Relaxed surfaces of GeS35W18 (P3m1)

Miller indices refer to the conventional cell with roughly a = 9.5 Å, c = 12.4 Å. A slab's termination, or an adsorbate's site, needn't be the most stable one. Unless it was free, the lattice is the bulk crystal's, which may come from another functional.

A (0001) slab (1 Ge, 35 S and 18 W atoms), relaxed in r2SCAN+rVV10 with the first 18 atoms held:
54
Lattice="9.5478 0 0 -4.7739 8.2687 0 0 0 24.157" pbc="T T F"
S 1.595 0.921 10.491
S 4.774 0.918 10.485
S 7.952 0.921 10.491
S 0 3.676 10.484
S 3.182 3.676 10.485
S 6.366 3.676 10.485
S -1.59 6.431 10.484
S 1.59 6.431 10.484
S 4.774 6.426 10.491
S -1.582 2.768 13.58
S 1.582 2.768 13.58
S 4.774 2.756 13.575
S -3.168 5.514 13.58
S 0 5.512 13.589
S 3.168 5.514 13.58
S -1.586 8.255 13.58
S 1.586 8.255 13.58
S 0 0 13.661
S 1.589 0.917 7.373
S 4.774 0.919 7.37
S 7.959 0.917 7.373
S 0 3.674 7.369
S 3.183 3.675 7.37
S 6.365 3.675 7.37
S -1.592 6.432 7.369
S 1.592 6.432 7.369
S 4.774 6.434 7.373
W 0 0 8.935
W 3.182 0 8.928
W 6.366 0 8.928
W -1.591 2.756 8.928
W 1.591 2.756 8.928
W 4.774 2.756 8.928
W -3.183 5.513 8.928
W 0 5.512 8.925
W 3.183 5.513 8.928
W 4.774 0.908 15.127
W 0 3.68 15.148
W 3.173 3.681 15.127
W 6.375 3.681 15.127
W -1.587 6.429 15.148
W 1.587 6.429 15.148
W 1.654 0.955 15.159
W 7.894 0.955 15.159
W 4.774 6.359 15.159
Ge 0 0 16.705
S -1.601 2.788 16.709
S 1.601 2.788 16.709
S 4.774 2.756 16.681
S -3.16 5.488 16.709
S 0 5.512 16.702
S 3.16 5.488 16.709
S -1.559 8.261 16.709
S 1.559 8.261 16.709

A (11-20) slab (3 Ge, 105 S and 54 W atoms), relaxed in r2SCAN+rVV10:
162
Lattice="12.333 0 0 0 16.5374 0 0 0 27.5641" pbc="T T F"
S 1.946 12.58 5.675
S 4.642 7.024 6.696
S 2.69 4.154 6.755
S 7.632 1.792 7.337
S 10.79 1.791 7.346
S 7.834 7.349 7.254
S 4.555 10.839 7.263
S 7.682 12.771 7.322
S 10.843 12.825 7.345
S 1.426 0.195 7.443
S 4.448 0.204 7.368
S 10.957 7.222 7.378
W 2.922 12.491 7.575
W 9.207 0.198 7.718
W 2.86 1.981 7.679
W 9.297 5.683 7.706
W 2.703 6.479 7.668
W 9.292 11.212 7.708
Ge 4.79 8.108 8.688
S 1.675 8.326 8.749
S 4.573 13.8 8.794
W 9.212 2.809 8.924
W 9.326 8.317 8.914
W 9.23 13.833 8.915
S 4.624 2.829 8.992
S 7.63 4.574 9.026
S 7.676 10.02 9.02
W 3.166 10.283 9.013
S 1.506 13.736 8.988
S 7.595 15.547 9.035
W 3.042 15.669 8.954
S 10.855 4.509 9.073
S 10.91 10.063 9.064
S 10.825 15.574 9.053
S 1.309 2.795 9.242
W 2.945 4.571 9.208
W 3.026 7.242 10.53
S 7.755 7.363 10.54
S 4.624 16.524 10.522
W 3.063 1.826 10.61
S 7.678 1.832 10.569
S 10.711 1.819 10.587
S 4.634 5.48 10.591
W 9.24 5.459 10.603
S 10.789 7.328 10.592
S 1.525 11.033 10.593
S 4.7 10.981 10.612
W 9.26 10.966 10.596
W 3.145 12.824 10.593
S 7.719 12.836 10.558
S 10.75 12.871 10.578
S 1.536 16.5 10.622
W 9.193 16.476 10.602
S 1.407 5.513 10.705
S 4.597 8.185 12.118
W 3.155 15.554 12.145
S 1.53 2.71 12.232
W 9.191 2.741 12.209
S 4.644 2.75 12.171
W 3.059 4.578 12.223
S 7.659 4.597 12.197
S 10.771 4.559 12.215
S 1.516 8.25 12.152
W 9.255 8.259 12.203
W 3.094 10.056 12.165
S 7.694 10.087 12.191
S 10.81 10.096 12.21
S 1.593 13.721 12.195
S 4.714 13.726 12.163
W 9.213 13.77 12.205
S 7.639 15.598 12.215
S 10.766 15.607 12.201
W 3.13 1.842 13.782
S 7.624 1.805 13.782
S 10.764 1.822 13.782
S 1.493 5.503 13.782
S 4.629 5.505 13.782
W 9.22 5.512 13.782
W 3.057 7.32 13.782
S 10.808 7.326 13.782
S 7.676 7.355 13.782
S 4.656 10.933 13.782
S 1.574 10.993 13.782
W 9.239 11.02 13.782
W 3.155 12.815 13.782
S 7.66 12.834 13.782
S 10.788 12.861 13.782
S 1.647 16.481 13.782
Ge 4.814 16.509 13.782
W 9.208 16.53 13.782
S 1.53 2.71 15.332
W 3.059 4.578 15.341
S 10.771 4.559 15.349
S 7.639 15.598 15.349
W 9.191 2.741 15.355
S 4.644 2.75 15.393
S 7.659 4.597 15.367
S 1.516 8.25 15.412
S 4.597 8.185 15.446
W 9.255 8.259 15.361
W 3.094 10.056 15.399
S 7.694 10.087 15.373
S 10.81 10.096 15.354
S 1.593 13.721 15.369
S 4.714 13.726 15.401
W 9.213 13.77 15.359
W 3.155 15.554 15.419
S 10.766 15.607 15.363
S 1.407 5.513 16.86
S 1.536 16.5 16.942
W 3.063 1.826 16.954
S 7.678 1.832 16.995
S 10.711 1.819 16.977
S 4.634 5.48 16.973
W 9.24 5.459 16.961
W 3.026 7.242 17.034
S 10.789 7.328 16.972
S 7.755 7.363 17.024
S 1.525 11.033 16.971
S 4.7 10.981 16.952
W 9.26 10.966 16.969
W 3.145 12.824 16.971
S 7.719 12.836 17.006
S 10.75 12.871 16.986
S 4.624 16.524 17.042
W 9.193 16.476 16.962
S 1.309 2.795 18.322
W 2.945 4.571 18.356
S 10.855 4.509 18.491
S 7.63 4.574 18.538
S 7.676 10.02 18.544
S 10.91 10.063 18.501
S 7.595 15.547 18.529
S 10.825 15.574 18.511
S 4.624 2.829 18.572
W 9.212 2.809 18.64
W 3.166 10.283 18.551
S 1.506 13.736 18.576
W 9.23 13.833 18.649
W 3.042 15.669 18.61
W 9.326 8.317 18.65
S 1.675 8.326 18.816
S 4.573 13.8 18.77
Ge 4.79 8.108 18.876
W 9.207 0.198 19.846
W 2.86 1.981 19.885
W 9.297 5.683 19.858
W 2.703 6.479 19.896
W 9.292 11.212 19.856
W 2.922 12.491 19.989
S 1.426 0.195 20.122
S 4.448 0.204 20.196
S 7.632 1.792 20.227
S 10.79 1.791 20.218
S 10.957 7.222 20.186
S 7.682 12.771 20.242
S 10.843 12.825 20.219
S 7.834 7.349 20.311
S 4.555 10.839 20.302
S 2.69 4.154 20.809
S 4.642 7.024 20.868
S 1.946 12.58 21.89

A (0001) slab (1 Ge, 35 S and 18 W atoms), relaxed in r2SCAN+rVV10 with the first 18 atoms held:
54
Lattice="9.5478 0 0 -4.7739 8.2687 0 0 0 23.9887" pbc="T T F"
S -1.601 2.778 10.495
S 1.601 2.778 10.495
S 4.774 2.756 10.472
S -3.168 5.493 10.495
S 0 5.512 10.492
S 3.168 5.493 10.495
S -1.567 8.266 10.495
S 1.567 8.266 10.495
Ge 0 0 10.582
S 1.577 0.911 13.498
S 4.774 0.92 13.501
S 7.971 0.911 13.498
S 0 3.673 13.498
S 3.184 3.674 13.501
S 6.364 3.674 13.501
S -1.593 6.432 13.498
S 1.593 6.432 13.498
S 4.774 6.448 13.498
S -1.582 2.767 7.376
S 1.582 2.767 7.376
S 4.774 2.756 7.369
S -3.169 5.515 7.376
S 0 5.512 7.384
S 3.169 5.515 7.376
S -1.587 8.256 7.376
S 1.587 8.256 7.376
S 0 0 7.46
W 4.774 0.91 8.924
W 0 3.68 8.943
W 3.175 3.68 8.924
W 6.373 3.68 8.924
W -1.587 6.429 8.943
W 1.587 6.429 8.943
W 1.639 0.946 8.961
W 7.909 0.946 8.961
W 4.774 6.376 8.961
W 0 0 15.072
W 3.181 0 15.054
W 6.367 0 15.054
W -1.591 2.755 15.054
W 1.591 2.755 15.054
W 4.774 2.756 15.057
W -3.184 5.514 15.054
W 0 5.512 15.052
W 3.184 5.514 15.054
S 1.596 0.921 16.619
S 4.774 0.918 16.614
S 7.952 0.921 16.619
S 0 3.676 16.612
S 3.182 3.676 16.614
S 6.366 3.676 16.614
S -1.591 6.431 16.612
S 1.591 6.431 16.612
S 4.774 6.426 16.619

A (10-13) slab (3 Ge, 105 S and 54 W atoms), relaxed in r2SCAN+rVV10 with the first 60 atoms held:
162
Lattice="9.5478 0 0 4.7739 27.7027 0 0 0 26.2921" pbc="T T F"
S 4.774 18.523 11.06
S 7.942 18.521 11.051
S 11.154 18.521 11.051
S 1.577 4.229 11.221
S 4.774 4.239 11.219
S 7.971 4.229 11.221
S 4.774 10.558 11.56
S 7.957 10.559 11.551
S 11.138 10.559 11.551
W 1.591 6.573 11.792
W 4.774 6.576 11.794
W 7.957 6.573 11.792
W 6.361 20.037 12.047
W 12.735 20.037 12.047
W 9.548 19.998 12.084
S 9.548 16.049 12.274
S 3.191 16.061 12.274
S 6.356 16.061 12.274
S 3.181 1.77 12.444
S 6.367 1.77 12.444
S 9.548 1.783 12.437
S 6.341 22.373 12.62
S 12.754 22.373 12.62
Ge 9.548 22.415 12.696
S 3.182 8.092 12.78
S 6.366 8.092 12.78
S 9.548 8.092 12.778
W 3.181 4.106 13.018
W 6.367 4.106 13.018
W 9.548 4.114 13.035
W 4.774 17.576 13.271
W 7.948 17.567 13.254
W 11.147 17.567 13.254
S 7.962 13.571 13.512
S 11.133 13.571 13.512
S 4.774 13.619 13.578
S 6.364 27.004 13.674
S 9.548 27.002 13.673
S 12.731 27.004 13.674
S 4.774 19.907 13.843
S 7.942 19.891 13.855
S 11.154 19.891 13.855
S 1.595 5.628 14.011
S 4.774 5.623 14.007
S 7.952 5.628 14.011
W 1.59 1.639 14.245
W 4.774 1.637 14.244
W 7.958 1.639 14.245
W 3.136 15.134 14.502
W 6.412 15.134 14.502
W 9.548 15.086 14.487
S 3.168 11.117 14.732
S 6.38 11.117 14.732
S 9.548 11.119 14.741
S 9.548 17.43 15.052
S 3.173 17.46 15.063
S 6.374 17.46 15.063
S 3.183 3.154 15.233
S 6.364 3.154 15.233
S 9.548 3.154 15.241
S 4.774 15.477 7.283
S 6.401 25.925 7.284
S 12.695 25.925 7.284
S 9.548 26.184 7.343
S 2.78 1.807 7.504
S 6.768 1.807 7.504
S 3.187 11.646 7.485
S 6.361 11.646 7.485
S 9.548 11.81 7.506
Ge 9.548 1.702 7.608
W 3.512 13.787 8.246
W 6.036 13.787 8.246
W 9.548 13.99 8.339
S 7.834 15.396 8.337
S 11.262 15.396 8.337
W 7.772 27.518 8.356
W 11.324 27.518 8.356
W 4.774 27.165 8.491
S 4.774 23.458 8.589
S 7.996 23.5 8.586
S 11.1 23.5 8.586
S 4.774 9.125 8.755
S 7.965 9.197 8.752
S 11.131 9.197 8.752
W 4.774 11.441 9.357
W 7.966 11.531 9.353
W 11.129 11.531 9.353
W 6.392 24.969 9.575
W 12.703 24.969 9.575
W 9.548 25.058 9.56
S 6.366 20.986 9.83
S 12.729 20.986 9.83
S 9.548 21.036 9.903
S 3.179 6.7 9.99
S 6.368 6.7 9.99
S 9.548 6.704 9.986
S 9.548 27.492 10.027
S 6.381 27.342 10.228
S 12.715 27.342 10.228
S 3.22 13.029 10.4
S 6.328 13.029 10.4
S 9.548 13.069 10.418
W 3.183 9.041 10.562
W 6.365 9.041 10.562
W 9.548 9.043 10.561
W 4.774 22.501 10.803
W 7.913 22.558 10.818
W 11.183 22.558 10.818
S 4.774 24.841 11.369
S 7.974 24.892 11.365
S 11.121 24.892 11.365
S 4.774 24.554 14.87
S 7.965 24.567 14.854
S 11.131 24.567 14.854
W 4.774 26.878 15.475
W 7.953 26.884 15.473
W 11.142 26.884 15.473
W 7.963 12.626 15.739
W 11.133 12.626 15.739
S 4.774 8.604 15.84
W 4.774 12.578 15.771
S 1.549 8.626 15.871
S 7.999 8.626 15.871
S 9.548 22.081 15.887
S 6.372 22.028 16.019
S 12.724 22.028 16.019
S 7.979 14.967 16.312
S 11.117 14.967 16.312
Ge 4.774 15.008 16.384
S 1.587 0.695 16.463
S 4.774 0.696 16.462
S 7.96 0.695 16.463
W 6.381 24.409 16.652
W 9.548 24.443 16.657
W 12.714 24.409 16.652
W 3.179 10.112 16.923
W 6.369 10.112 16.923
W 9.548 10.2 16.932
S 9.548 12.517 17.547
S 3.175 12.439 17.555
S 6.373 12.439 17.555
W 8.078 21.979 17.729
W 11.017 21.979 17.729
S 4.774 25.889 17.675
S 7.947 25.92 17.68
S 11.148 25.92 17.68
W 4.774 21.931 17.777
S 3.058 6.24 17.88
S 6.49 6.24 17.88
W 4.774 7.652 17.906
W 8.275 7.851 18.022
W 10.82 7.851 18.022
S 8.006 20.022 18.542
S 11.09 20.022 18.542
S 4.774 19.979 18.6
S 4.774 9.823 18.758
S 7.959 9.983 18.802
S 11.137 9.983 18.802
S 6.384 23.311 18.87
S 12.712 23.311 18.87
S 9.548 23.395 18.931
S 9.548 6.177 19

A (10-12) slab (3 Ge, 105 S and 54 W atoms), relaxed in r2SCAN+rVV10 with the first 60 atoms held:
162
Lattice="9.5478 0 0 0 20.6298 0 0 0 29.8391" pbc="T T F"
S 0 12.721 12.321
S 3.168 12.718 12.313
S 6.38 12.718 12.313
S 1.595 7.189 12.583
S 4.774 7.183 12.58
S 7.952 7.189 12.583
W 1.587 14.387 13.023
W 7.961 14.387 13.023
W 4.774 14.355 13.066
S 1.567 16.789 13.17
Ge 4.774 16.843 13.237
S 7.98 16.789 13.17
S 1.59 0.903 13.38
S 4.774 0.901 13.379
S 7.957 0.903 13.38
W 1.59 3.306 13.525
W 4.774 3.303 13.524
W 7.958 3.306 13.525
S 1.582 10.516 13.955
S 4.774 10.504 13.958
S 7.965 10.516 13.955
S 0 4.974 14.235
S 3.183 4.973 14.226
S 6.364 4.973 14.226
W 0 12.184 14.666
W 3.175 12.172 14.651
W 6.373 12.172 14.651
S 0 14.58 14.813
S 3.168 14.566 14.827
S 6.38 14.566 14.827
S 0 19.325 15.027
S 3.197 19.316 15.03
S 6.351 19.316 15.03
W 0 1.097 15.176
W 3.183 1.094 15.174
W 6.365 1.094 15.174
S 3.188 8.286 15.618
S 6.36 8.286 15.618
S 0 8.345 15.674
S 1.592 2.765 15.875
S 4.774 2.764 15.873
S 7.956 2.765 15.875
W 1.638 10.001 16.313
W 4.774 9.952 16.307
W 7.91 10.001 16.313
S 4.774 12.358 16.445
S 1.601 12.39 16.45
S 7.947 12.39 16.45
S 1.593 17.114 16.673
S 4.774 17.126 16.664
S 7.955 17.114 16.673
W 1.593 19.516 16.821
W 4.774 19.526 16.835
W 7.955 19.516 16.821
S 1.606 6.089 17.256
S 4.774 6.093 17.264
S 7.942 6.089 17.256
S 0 0.554 17.523
S 3.179 0.56 17.526
S 6.369 0.56 17.526
S 2.783 2.275 6.876
S 6.765 2.275 6.876
Ge 0 2.188 6.997
S 1.627 19.332 7.289
S 7.921 19.332 7.289
S 4.774 19.601 7.3
S 4.774 11.224 7.462
W 2.995 0.461 8.063
W 6.553 0.461 8.063
W 0 0.134 8.258
S 3.185 7.501 8.377
S 6.363 7.501 8.377
S 0 7.669 8.37
S 1.714 11.345 8.52
S 7.834 11.345 8.52
W 3.512 9.746 8.726
W 6.036 9.746 8.726
W 0 9.965 8.785
S 0 17.133 9.01
S 3.223 17.174 8.998
S 6.325 17.174 8.998
S 4.774 0.73 9.71
W 1.62 18.795 9.713
W 7.928 18.795 9.713
W 4.774 18.881 9.681
S 1.606 0.615 9.936
S 7.942 0.615 9.936
S 1.579 5.333 10.071
S 4.774 5.26 10.081
S 7.969 5.333 10.071
W 1.581 7.737 10.237
W 7.966 7.737 10.237
W 4.774 7.647 10.252
S 1.592 14.92 10.671
S 7.956 14.92 10.671
S 4.774 14.975 10.728
S 0 9.445 10.999
S 3.221 9.402 10.984
S 6.327 9.402 10.984
W 0 16.584 11.358
W 3.143 16.64 11.36
W 6.405 16.64 11.36
S 0 18.987 11.501
S 3.202 19.035 11.488
S 6.346 19.035 11.488
S 0 3.12 11.728
S 3.178 3.111 11.731
S 6.37 3.111 11.731
W 0 5.521 11.883
W 3.183 5.512 11.876
W 6.365 5.512 11.876
W 0 7.729 18.018
W 3.188 7.756 17.977
W 6.359 7.756 17.977
S 3.202 10.157 18.114
S 6.346 10.157 18.114
Ge 0 10.247 18.192
S 0 14.9 18.32
S 3.181 14.918 18.303
S 6.367 14.918 18.303
W 0 17.304 18.469
W 3.181 17.314 18.468
W 6.367 17.314 18.468
S 0 3.826 18.81
S 3.225 3.852 18.837
S 6.323 3.852 18.837
S 1.586 18.979 19.171
S 4.774 18.982 19.179
S 7.962 18.979 19.171
W 1.594 5.509 19.597
W 7.954 5.509 19.597
W 4.774 5.596 19.59
S 1.599 7.913 19.798
S 7.949 7.913 19.798
S 4.774 7.985 19.776
S 4.774 12.638 19.856
S 1.578 12.616 19.976
S 7.97 12.616 19.976
W 1.604 15.098 20.102
W 4.774 15.124 20.089
W 7.944 15.098 20.102
S 0 16.749 20.817
S 3.177 16.773 20.813
S 6.371 16.773 20.813
W 0 3.271 21.016
W 3.503 3.488 21.094
W 6.045 3.488 21.094
S 1.716 1.879 21.251
S 7.832 1.879 21.251
S 0 5.562 21.455
S 3.185 5.727 21.467
S 6.363 5.727 21.467
W 0 12.925 21.738
W 3.298 12.939 21.666
W 6.25 12.939 21.666
S 4.774 2.02 22.361
S 1.616 14.494 22.501
S 7.932 14.494 22.501
S 4.774 14.568 22.539
S 3.238 11.191 22.866
S 6.31 11.191 22.866
S 0 11.213 22.986
